Relaxed structures from a DFT study of one Cu atom on free-standing monolayer h-BN with a four-atom hole (one N and its three neighbours) whose 6 rim atoms are replaced by O

They can include metastable forms and reference structures, such as a clean host or a free molecule. Learned potentials proposed many of the starting structures, and made any amorphous part.

A slab (B33CuN29O6, net moment 1 μB), relaxed in r2SCAN+rVV10:
69
Lattice="14.9964 0 0 -7.4982 12.9873 0 0 0 14" pbc="T T F"
B 3.705 0.665 6.201
B 6.227 0.711 6.212
B 8.736 0.71 6.213
B 11.266 0.658 6.197
N 3.669 2.119 6.191
N 11.293 2.117 6.194
O -1.22 2.247 6.173
O 1.182 2.241 6.189
N 6.217 2.153 6.202
N 8.745 2.152 6.204
B -0.029 2.922 6.199
B 2.428 2.877 6.201
B 4.947 2.857 6.2
B 7.482 2.874 6.203
B 10.018 2.854 6.202
B 12.539 2.871 6.195
N 2.473 4.318 6.209
N 4.972 4.308 6.202
N 7.481 4.32 6.201
N 9.989 4.308 6.205
N 12.487 4.318 6.211
N -0.018 4.351 6.214
B 3.729 5.038 6.211
B 6.23 5.044 6.203
B 8.733 5.043 6.205
B 11.233 5.037 6.214
B -1.271 5.056 6.221
B 1.234 5.057 6.222
N -1.269 6.492 6.232
N 1.233 6.491 6.233
N 3.733 6.483 6.218
N 6.236 6.498 6.204
N 8.725 6.498 6.205
N 11.228 6.483 6.22
B -2.519 7.204 6.23
B -0.018 7.209 6.238
B 2.483 7.205 6.23
B 4.983 7.212 6.213
B 7.48 7.25 6.202
B 9.978 7.21 6.214
N -2.512 8.643 6.233
N -0.018 8.648 6.242
N 2.475 8.643 6.235
N 4.977 8.656 6.212
N 7.48 8.723 6.194
N 9.983 8.656 6.211
B -3.755 9.359 6.222
B -1.265 9.368 6.238
B 1.228 9.368 6.239
B 3.719 9.361 6.225
B 6.203 9.429 6.197
B 8.756 9.424 6.195
O -6.163 10.808 6.173
N -3.74 10.798 6.215
N -1.261 10.81 6.233
N 1.224 10.81 6.235
N 3.704 10.798 6.222
O 6.127 10.809 6.181
B -4.983 11.502 6.199
B -2.503 11.528 6.223
B -0.018 11.536 6.231
B 2.468 11.528 6.225
B 4.948 11.515 6.198
O -4.967 12.892 6.189
O 4.926 12.89 6.181
N -2.523 12.971 6.209
N -0.018 12.98 6.219
N 2.486 12.971 6.213
Cu 1.122 0.649 7.827

A slab (B33CuN29O6, net moment 1 μB), relaxed in r2SCAN+rVV10:
69
Lattice="14.9964 0 0 -7.4982 12.9873 0 0 0 14" pbc="T T F"
N 4.993 0.006 6.214
N 7.497 0.015 6.227
N 10.001 0.006 6.218
B 3.714 0.685 6.195
B 6.242 0.733 6.217
B 8.752 0.733 6.218
B 11.28 0.685 6.199
N 3.684 2.14 6.195
N 11.311 2.14 6.196
N 6.232 2.174 6.207
N 8.762 2.174 6.207
O -1.202 2.269 6.181
O 1.2 2.269 6.181
B -0.001 2.937 6.203
B 2.433 2.893 6.201
B 4.959 2.876 6.205
B 7.497 2.895 6.208
B 10.035 2.876 6.205
B 12.561 2.893 6.202
N -2.492 4.341 6.224
N 2.49 4.341 6.224
N 4.988 4.329 6.211
N 7.497 4.341 6.207
N 10.006 4.329 6.21
N -0.001 4.372 6.236
B -1.252 5.077 6.241
B 1.25 5.077 6.242
B 3.743 5.058 6.226
B 6.245 5.062 6.212
B 8.75 5.062 6.211
B 11.251 5.058 6.224
N -3.752 6.505 6.235
N 3.75 6.505 6.237
N 6.253 6.519 6.215
N 8.742 6.519 6.214
B 4.999 7.231 6.229
B 9.995 7.231 6.226
B 7.497 7.266 6.213
N -4.997 8.678 6.225
N 4.995 8.678 6.229
N 7.497 8.742 6.205
B -3.737 9.382 6.239
B 3.735 9.382 6.243
B 6.22 9.438 6.218
B 8.774 9.438 6.214
O -6.15 10.835 6.199
N -3.723 10.819 6.227
N -1.243 10.833 6.248
N 3.721 10.819 6.232
O 6.148 10.835 6.205
B -4.955 11.544 6.206
B 4.952 11.544 6.211
B -2.485 11.552 6.232
B -0.001 11.559 6.243
B 2.483 11.552 6.235
O -4.943 12.912 6.172
O 4.941 12.912 6.178
N -1.252 6.514 6.256
N 1.25 6.514 6.257
B -2.502 7.226 6.251
B -0.001 7.231 6.263
B 2.499 7.226 6.253
N -2.495 8.666 6.254
N -0.001 8.671 6.267
N 2.493 8.666 6.257
B -1.248 9.39 6.259
B 1.245 9.39 6.261
N 1.241 10.833 6.25
Cu 7.497 11.692 7.828
